Relaxed structures: Y3PtIn5

Films of Y3PtIn5 with (10-10) faces were cut to different thicknesses. Each has the bulk's composition, and bare surfaces. Indices refer to the conventional cell of the ordered crystal (P-62m). The in-plane lattice was held at the bulk's, and all atoms relaxed.

Y3PtIn5 (P-62m), relaxed in PBEsol:
{"group": "P-62m", "cell": {"a": 7.405, "c": 4.418}, "sites": [["In", "2d", "1/3", "2/3", 0.5], ["In", "3g", 0, 0.2413, 0.5], ["Pt", "1a", 0, 0, 0], ["Y", "3f", 0, 0.6014, 0]]}

The (10-10) surface of Y3PtIn5 (P-62m), 6.4 Å film, relaxed in r2SCAN:
9
Lattice="7.4771 0 0 0 4.4681 0 0 0 18.1126" pbc="T T F"
In 7.46 2.234 6.567
Y 5.159 0 6.652
In 2.865 2.234 7.48
Y 0.779 0 9.056
Pt 3.703 0 9.056
In 5.674 2.234 9.056
In 2.865 2.234 10.633
Y 5.159 0 11.461
In 7.46 2.234 11.545

The (10-10) surface of Y3PtIn5 (P-62m), 6.4 Å film, relaxed in PBEsol:
9
Lattice="7.405 0 0 0 4.4177 0 0 0 18.1126" pbc="T T F"
In 7.392 2.209 6.595
Y 5.112 0 6.67
In 2.83 2.209 7.486
Y 0.763 0 9.056
Pt 3.679 0 9.056
In 5.617 2.209 9.056
In 2.83 2.209 10.626
Y 5.112 0 11.442
In 7.392 2.209 11.518

The (10-10) surface of Y3PtIn5 (P-62m), 12.8 Å film, relaxed in r2SCAN:
18
Lattice="7.4771 0 0 0 4.4681 0 0 0 24.5254" pbc="T T F"
Y 5.119 0 6.648
In 7.43 2.234 6.6
In 2.861 2.234 7.386
Y 0.785 0 8.939
In 5.589 2.234 9.021
Pt 3.731 0 9.121
In 2.852 2.234 10.559
In 0.019 2.234 11.185
Y 5.26 0 11.635
Y 1.522 0 12.89
In 3.758 2.234 13.34
In 6.591 2.234 13.967
Pt 7.469 0 15.405
In 1.851 2.234 15.504
Y 4.524 0 15.586
In 6.6 2.234 17.14
Y 1.38 0 17.877
In 3.691 2.234 17.926

The (10-10) surface of Y3PtIn5 (P-62m), 12.8 Å film, relaxed in PBEsol:
18
Lattice="7.405 0 0 0 4.4177 0 0 0 24.5254" pbc="T T F"
In 7.365 2.209 6.645
Y 5.075 0 6.696
In 2.834 2.209 7.429
Y 0.767 0 8.973
In 5.537 2.209 9.047
Pt 3.695 0 9.146
In 2.82 2.209 10.583
In 0.017 2.209 11.193
Y 5.212 0 11.649
Y 1.509 0 12.876
In 3.72 2.209 13.333
In 6.522 2.209 13.942
Pt 7.398 0 15.379
In 1.835 2.209 15.479
Y 4.469 0 15.552
In 6.536 2.209 17.097
Y 1.372 0 17.829
In 3.663 2.209 17.88

The (10-10) surface of Y3PtIn5 (P-62m), 19.2 Å film, relaxed in r2SCAN:
27
Lattice="7.4771 0 0 0 4.4681 0 0 0 30.9383" pbc="T T F"
Y 5.107 0 6.601
In 7.424 2.234 6.551
In 2.856 2.234 7.333
Y 0.772 0 8.898
In 5.579 2.234 8.975
Pt 3.717 0 9.084
In 2.838 2.234 10.519
In 0.008 2.234 11.144
Y 5.244 0 11.575
Y 1.51 0 12.864
In 3.754 2.234 13.308
In 6.604 2.234 13.908
Pt 0.028 0 15.469
Y 4.533 0 15.469
In 1.815 2.234 15.469
In 6.604 2.234 17.03
In 3.754 2.234 17.631
Y 1.51 0 18.074
Y 5.244 0 19.363
In 0.008 2.234 19.795
In 2.838 2.234 20.419
Pt 3.717 0 21.855
Y 0.772 0 22.041
In 5.579 2.234 21.963
In 2.856 2.234 23.605
Y 5.107 0 24.338
In 7.424 2.234 24.387

The (10-10) surface of Y3PtIn5 (P-62m), 19.2 Å film, relaxed in PBEsol:
27
Lattice="7.405 0 0 0 4.4177 0 0 0 30.9383" pbc="T T F"
In 7.362 2.209 6.629
Y 5.067 0 6.682
In 2.83 2.209 7.412
Y 0.755 0 8.965
In 5.529 2.209 9.033
Pt 3.685 0 9.139
In 2.808 2.209 10.575
In 0.009 2.209 11.183
Y 5.199 0 11.624
Y 1.495 0 12.884
In 3.714 2.209 13.327
In 6.533 2.209 13.918
Pt 0.021 0 15.469
Y 4.472 0 15.469
In 1.799 2.209 15.469
In 6.533 2.209 17.02
In 3.714 2.209 17.612
Y 1.495 0 18.054
Y 5.199 0 19.314
In 0.009 2.209 19.755
In 2.808 2.209 20.363
Pt 3.685 0 21.8
In 5.529 2.209 21.905
Y 0.755 0 21.973
In 2.83 2.209 23.526
Y 5.067 0 24.257
In 7.362 2.209 24.31
